Relaxed structures: Fm-3m LiF(100) on Pbam PbZrO3(011)

10 cells of LiF(100) on 1 of PbZrO3(011), with [011] along [100]; the film is strained by +4.8% and +2.5% in the plane and −2.0% along its normal. The learned potential PET-MAD placed the film on the substrate, for up to three pairs of terminations. DFT then relaxed up to 6 Å on each side of the interface, with the rest of the substrate held and the rest of the film rigid, and the same atoms of each slab alone.

The interface (90 F, 90 Li, 72 O, 24 Pb and 24 Zr atoms), relaxed in r2SCAN+rVV10:
300
Lattice="5.8805 0 0 0 14.369 0 0 0 51.2" pbc="T T F"
O 1.962 10.779 6.51
O 0.887 3.331 6.821
Pb 1.995 8.685 7.249
Pb 0.787 1.227 7.254
O 4.571 1.221 7.927
Zr 1.446 4.715 8.074
O 3.116 5.752 8.126
Zr 1.52 11.809 8.075
O 4.006 8.548 8.162
O 5.697 12.729 8.504
O 0.09 5.978 8.659
O 2.853 13.033 8.823
O 1.382 10.15 9.207
Pb 4.3 3.116 9.436
Zr 4.314 6.905 9.35
Zr 4.43 14.151 9.37
O 1.877 3.508 9.616
Pb 4.558 10.308 9.62
O 0.413 0.813 10.018
O 3.366 1.279 10.456
O 2.672 7.774 10.555
O 5.533 8.262 10.576
O 4.085 5.456 10.976
Zr 1.476 2.117 11.136
Zr 1.469 9.303 11.171
Pb 1.137 13.052 11.238
Pb 1.73 5.789 11.284
O 4.64 13.194 11.33
O 3.015 10.55 11.791
O 0.057 10.751 11.768
O 5.811 3.183 12.009
O 2.872 3.146 12.412
O 1.622 0.632 12.614
Pb 4.129 0.967 12.847
Zr 4.46 4.531 12.831
Pb 4.649 8.094 12.807
Zr 4.36 11.719 12.826
O 1.176 8.431 13.041
O 2.759 5.789 13.381
O 5.699 6.011 13.535
O 0.182 12.675 13.812
O 3.122 12.897 13.966
O 4.705 10.255 14.307
Pb 1.752 3.35 14.5
Zr 1.52 6.967 14.521
Pb 1.231 10.592 14.54
Zr 1.42 14.155 14.516
O 4.259 3.685 14.733
O 2.94 1.213 15.036
O 0 1.095 15.206
O 2.94 8.07 15.507
O 0 7.952 15.677
O 1.319 5.481 15.98
Zr 4.46 2.199 16.191
Pb 4.692 5.816 16.212
Zr 4.36 9.38 16.196
Pb 4.172 12.943 16.172
O 1.764 13.28 16.406
O 0.182 10.638 16.746
O 3.122 10.86 16.901
O 2.759 3.154 17.177
O 5.699 3.377 17.332
O 4.116 0.735 17.672
Pb 1.709 1.071 17.906
Zr 1.52 4.634 17.882
Pb 1.189 8.198 17.866
Zr 1.42 11.816 17.887
O 4.562 8.533 18.098
O 0 6.062 18.401
O 2.94 5.944 18.571
O 0 12.919 18.872
O 2.94 12.801 19.042
O 1.622 10.33 19.345
Pb 4.649 3.423 19.538
Zr 4.36 7.048 19.557
Pb 4.129 10.665 19.578
Zr 4.46 14.229 19.562
O 1.176 3.759 19.771
O 2.759 1.118 20.112
O 5.699 1.34 20.266
O 0.182 8.003 20.543
O 3.122 8.225 20.697
O 4.705 5.584 21.037
Zr 1.42 9.483 21.247
Pb 1.752 13.047 21.231
Zr 1.52 2.295 21.252
Pb 1.231 5.92 21.271
O 4.314 13.374 21.444
O 2.995 10.874 21.713
O 0.051 10.808 22.039
O 2.829 3.502 22.323
O 5.836 3.276 22.365
O 1.238 0.832 22.716
Pb 4.183 8.283 22.819
Pb 4.761 0.985 22.89
Zr 4.401 4.719 22.914
Zr 4.406 11.888 22.935
O 1.799 8.61 23.119
O 0.339 5.792 23.501
O 3.244 6.28 23.601
O 2.627 12.844 23.652
O 5.552 13.19 24.025
Pb 1.303 3.646 24.435
O 4.04 10.572 24.57
Zr 1.534 7.12 24.702
Pb 1.651 10.707 24.674
Zr 1.523 14.245 24.685
O 4.488 3.845 24.858
O 5.654 8.021 25.233
O 2.918 1.248 25.285
O 0.081 1.377 25.352
O 2.569 8.553 25.846
O 1.901 5.612 25.996
Zr 4.453 9.219 26.146
Zr 4.354 2.222 26.152
O 1.303 13.01 26.219
Pb 4.974 12.767 26.34
Pb 4.091 5.575 26.427
O 5.461 10.677 26.987
O 3.992 3.616 27.598
F 4.369 1.07 27.924
F 4.428 8.348 28.15
Li 2.35 3.873 28.704
Li 5.482 9.871 28.81
Li 2.794 0.427 28.882
F 0.984 2.495 28.907
Li 5.452 3.98 28.908
Li 5.854 0.899 29.006
F 0.972 5.328 29.034
Li 5.526 6.909 29.037
F 3.942 5.804 29.084
Li 2.297 6.669 29.054
F 1.175 8.154 29.102
F 1.124 13.806 29.139
Li 2.336 9.64 29.169
F 3.812 10.807 29.201
Li 2.514 12.242 29.175
F 3.988 13.41 29.205
F 1.052 11.016 29.286
Li 5.584 12.39 29.272
F 2.634 0.965 30.888
F 5.486 0.983 30.927
Li 1.108 2.417 30.859
F 2.553 3.81 30.886
F 5.38 3.83 30.897
Li 3.942 5.323 30.936
Li 1.017 5.272 30.969
F 5.452 6.774 31.033
Li 1.029 8.155 31.047
Li 4.032 13.795 31.043
Li 4.005 2.387 31.076
F 2.487 6.723 31.063
F 2.524 9.487 31.111
F 5.421 9.525 31.073
Li 3.968 10.928 31.07
Li 1.028 10.975 31.146
F 2.503 12.397 31.15
F 5.5 12.411 31.142
Li 1.125 13.838 31.053
Li 3.994 8.141 31.177
Li 5.498 0.95 32.949
F 1.072 2.392 32.915
Li 2.515 3.827 32.941
Li 5.457 3.828 32.943
F 1.036 5.226 32.946
Li 2.539 0.948 32.96
F 4.002 2.385 32.964
F 3.985 5.242 32.955
Li 2.499 6.682 32.988
Li 5.461 6.685 32.986
F 1.04 8.114 33.019
F 3.989 8.107 33.036
Li 2.507 9.543 33.028
Li 5.459 9.551 33.016
F 1.049 10.976 33.038
F 3.994 10.984 33.022
Li 2.537 12.42 33.018
Li 5.457 12.424 33.02
F 1.076 13.919 32.983
F 4.012 13.898 32.985
F 2.526 0.938 34.939
F 5.466 0.938 34.939
Li 1.056 2.375 34.939
Li 3.996 2.375 34.939
F 2.526 3.812 34.939
F 5.466 3.812 34.939
Li 1.056 5.249 34.939
Li 3.996 5.249 34.939
F 2.526 6.686 34.939
F 5.466 6.686 34.939
Li 1.056 8.123 34.939
Li 3.996 8.123 34.939
F 2.526 9.559 34.939
F 5.466 9.559 34.939
Li 1.056 10.996 34.939
Li 3.996 10.996 34.939
F 2.526 12.433 34.939
F 5.466 12.433 34.939
Li 1.056 13.87 34.939
Li 3.996 13.87 34.939
Li 2.526 0.938 36.882
Li 5.466 0.938 36.882
F 1.056 2.375 36.882
F 3.996 2.375 36.882
Li 2.526 3.812 36.882
Li 5.466 3.812 36.882
F 1.056 5.249 36.882
F 3.996 5.249 36.882
Li 2.526 6.686 36.882
Li 5.466 6.686 36.882
F 1.056 8.123 36.882
F 3.996 8.123 36.882
Li 2.526 9.559 36.882
Li 5.466 9.559 36.882
F 1.056 10.996 36.882
F 3.996 10.996 36.882
Li 2.526 12.433 36.882
Li 5.466 12.433 36.882
F 1.056 13.87 36.882
F 3.996 13.87 36.882
F 2.526 0.938 38.825
F 5.466 0.938 38.825
Li 1.056 2.375 38.825
Li 3.996 2.375 38.825
F 2.526 3.812 38.825
F 5.466 3.812 38.825
Li 1.056 5.249 38.825
Li 3.996 5.249 38.825
F 2.526 6.686 38.825
F 5.466 6.686 38.825
Li 1.056 8.123 38.825
Li 3.996 8.123 38.825
F 2.526 9.559 38.825
F 5.466 9.559 38.825
Li 1.056 10.996 38.825
Li 3.996 10.996 38.825
F 2.526 12.433 38.825
F 5.466 12.433 38.825
Li 1.056 13.87 38.825
Li 3.996 13.87 38.825
Li 2.526 0.938 40.769
Li 5.466 0.938 40.769
F 1.056 2.375 40.769
F 3.996 2.375 40.769
Li 2.526 3.812 40.769
Li 5.466 3.812 40.769
F 1.056 5.249 40.769
F 3.996 5.249 40.769
Li 2.526 6.686 40.769
Li 5.466 6.686 40.769
F 1.056 8.123 40.769
F 3.996 8.123 40.769
Li 2.526 9.559 40.769
Li 5.466 9.559 40.769
F 1.056 10.996 40.769
F 3.996 10.996 40.769
Li 2.526 12.433 40.769
Li 5.466 12.433 40.769
F 1.056 13.87 40.769
F 3.996 13.87 40.769
F 2.526 0.936 42.715
F 5.466 0.936 42.715
Li 1.067 2.381 42.727
Li 4.007 2.381 42.727
F 2.526 3.81 42.715
F 5.466 3.81 42.715
Li 1.067 5.255 42.727
Li 4.007 5.255 42.727
F 2.526 6.683 42.715
F 5.466 6.683 42.715
Li 1.067 8.129 42.727
Li 4.007 8.129 42.727
F 2.526 9.557 42.715
F 5.466 9.557 42.715
Li 1.067 11.003 42.727
Li 4.007 11.003 42.727
F 2.526 12.431 42.715
F 5.466 12.431 42.715
Li 1.067 13.876 42.727
Li 4.007 13.876 42.727
Li 2.527 0.938 44.626
Li 5.468 0.938 44.626
Li 2.527 3.812 44.626
Li 5.468 3.812 44.626
Li 2.527 6.685 44.626
Li 5.468 6.685 44.626
Li 2.527 9.559 44.626
Li 5.468 9.559 44.626
Li 2.527 12.433 44.626
Li 5.468 12.433 44.626
F 1.059 2.373 44.704
F 3.999 2.373 44.704
F 1.059 5.247 44.704
F 3.999 5.247 44.704
F 1.059 8.121 44.704
F 3.999 8.121 44.704
F 1.059 10.995 44.704
F 3.999 10.995 44.704
F 1.059 13.869 44.704
F 3.999 13.869 44.704

The strained slab of Fm-3m LiF(100) alone (90 F and 90 Li atoms), relaxed in r2SCAN+rVV10:
180
Lattice="5.8805 0 0 0 14.369 0 0 0 28.8" pbc="T T F"
F 1.067 2.367 6.593
F 4.007 2.368 6.593
F 1.068 5.241 6.594
F 4.008 5.242 6.594
F 1.069 8.115 6.594
F 4.009 8.116 6.594
F 1.068 10.988 6.594
F 4.008 10.989 6.594
F 1.068 13.862 6.594
F 4.008 13.863 6.593
Li 2.534 0.928 6.652
Li 5.474 0.93 6.653
Li 2.531 3.803 6.652
Li 5.471 3.803 6.652
Li 2.533 6.676 6.652
Li 5.473 6.678 6.653
Li 2.533 9.551 6.652
Li 5.473 9.551 6.652
Li 2.532 12.425 6.653
Li 5.472 12.425 6.653
F 2.537 0.931 8.566
F 5.478 0.931 8.566
Li 1.063 2.367 8.553
Li 4.003 2.368 8.553
F 2.537 3.805 8.566
F 5.477 3.805 8.566
Li 1.063 5.24 8.552
Li 4.003 5.241 8.553
F 2.538 6.679 8.566
F 5.478 6.679 8.566
Li 1.066 8.113 8.553
Li 4.006 8.114 8.553
F 2.537 9.553 8.566
F 5.478 9.552 8.566
Li 1.064 10.983 8.553
Li 4.005 10.991 8.553
F 2.538 12.427 8.566
F 5.477 12.426 8.566
Li 1.065 13.861 8.552
Li 4.005 13.862 8.553
Li 2.534 0.93 10.511
Li 5.475 0.932 10.511
F 1.067 2.369 10.51
F 4.007 2.369 10.51
Li 2.533 3.805 10.512
Li 5.472 3.805 10.511
F 1.067 5.242 10.51
F 4.007 5.242 10.51
Li 2.532 6.678 10.511
Li 5.474 6.679 10.512
F 1.067 8.116 10.51
F 4.008 8.117 10.51
Li 2.533 9.554 10.512
Li 5.473 9.553 10.512
F 1.067 10.99 10.51
F 4.007 10.99 10.51
Li 2.532 12.426 10.511
Li 5.472 12.427 10.511
F 1.067 13.864 10.51
F 4.007 13.864 10.51
F 2.535 0.933 12.459
F 5.476 0.933 12.459
Li 1.065 2.369 12.459
Li 4.006 2.369 12.459
F 2.535 3.806 12.459
F 5.476 3.806 12.459
Li 1.065 5.243 12.459
Li 4.006 5.243 12.459
F 2.535 6.68 12.459
F 5.476 6.68 12.459
Li 1.065 8.117 12.459
Li 4.006 8.117 12.459
F 2.535 9.554 12.459
F 5.476 9.554 12.459
Li 1.065 10.991 12.459
Li 4.006 10.991 12.459
F 2.535 12.428 12.459
F 5.476 12.428 12.459
Li 1.065 13.865 12.459
Li 4.006 13.865 12.459
Li 2.535 0.933 14.402
Li 5.476 0.933 14.402
F 1.065 2.369 14.402
F 4.006 2.369 14.402
Li 2.535 3.806 14.402
Li 5.476 3.806 14.402
F 1.065 5.243 14.402
F 4.006 5.243 14.402
Li 2.535 6.68 14.402
Li 5.476 6.68 14.402
F 1.065 8.117 14.402
F 4.006 8.117 14.402
Li 2.535 9.554 14.402
Li 5.476 9.554 14.402
F 1.065 10.991 14.402
F 4.006 10.991 14.402
Li 2.535 12.428 14.402
Li 5.476 12.428 14.402
F 1.065 13.865 14.402
F 4.006 13.865 14.402
F 2.535 0.933 16.346
F 5.476 0.933 16.346
Li 1.065 2.369 16.346
Li 4.006 2.369 16.346
F 2.535 3.806 16.346
F 5.476 3.806 16.346
Li 1.065 5.243 16.346
Li 4.006 5.243 16.346
F 2.535 6.68 16.346
F 5.476 6.68 16.346
Li 1.065 8.117 16.346
Li 4.006 8.117 16.346
F 2.535 9.554 16.346
F 5.476 9.554 16.346
Li 1.065 10.991 16.346
Li 4.006 10.991 16.346
F 2.535 12.428 16.346
F 5.476 12.428 16.346
Li 1.065 13.865 16.346
Li 4.006 13.865 16.346
Li 2.535 0.933 18.289
Li 5.476 0.933 18.289
F 1.065 2.369 18.289
F 4.006 2.369 18.289
Li 2.535 3.806 18.289
Li 5.476 3.806 18.289
F 1.065 5.243 18.289
F 4.006 5.243 18.289
Li 2.535 6.68 18.289
Li 5.476 6.68 18.289
F 1.065 8.117 18.289
F 4.006 8.117 18.289
Li 2.535 9.554 18.289
Li 5.476 9.554 18.289
F 1.065 10.991 18.289
F 4.006 10.991 18.289
Li 2.535 12.428 18.289
Li 5.476 12.428 18.289
F 1.065 13.865 18.289
F 4.006 13.865 18.289
F 2.535 0.93 20.235
F 5.476 0.93 20.235
Li 1.077 2.376 20.247
Li 4.017 2.376 20.247
F 2.535 3.804 20.235
F 5.476 3.804 20.235
Li 1.077 5.25 20.247
Li 4.017 5.25 20.247
F 2.535 6.678 20.235
F 5.476 6.678 20.235
Li 1.077 8.123 20.247
Li 4.017 8.123 20.247
F 2.535 9.552 20.235
F 5.476 9.552 20.235
Li 1.077 10.997 20.247
Li 4.017 10.997 20.247
F 2.535 12.426 20.235
F 5.476 12.426 20.235
Li 1.077 13.871 20.247
Li 4.017 13.871 20.247
Li 2.537 0.932 22.146
Li 5.478 0.932 22.146
Li 2.537 3.806 22.146
Li 5.478 3.806 22.146
Li 2.537 6.68 22.146
Li 5.478 6.68 22.146
Li 2.537 9.554 22.146
Li 5.478 9.554 22.146
Li 2.537 12.428 22.146
Li 5.478 12.428 22.146
F 1.069 2.368 22.224
F 4.009 2.368 22.224
F 1.069 5.242 22.224
F 4.009 5.242 22.224
F 1.069 8.116 22.224
F 4.009 8.116 22.224
F 1.069 10.989 22.224
F 4.009 10.989 22.224
F 1.069 13.863 22.224
F 4.009 13.863 22.224
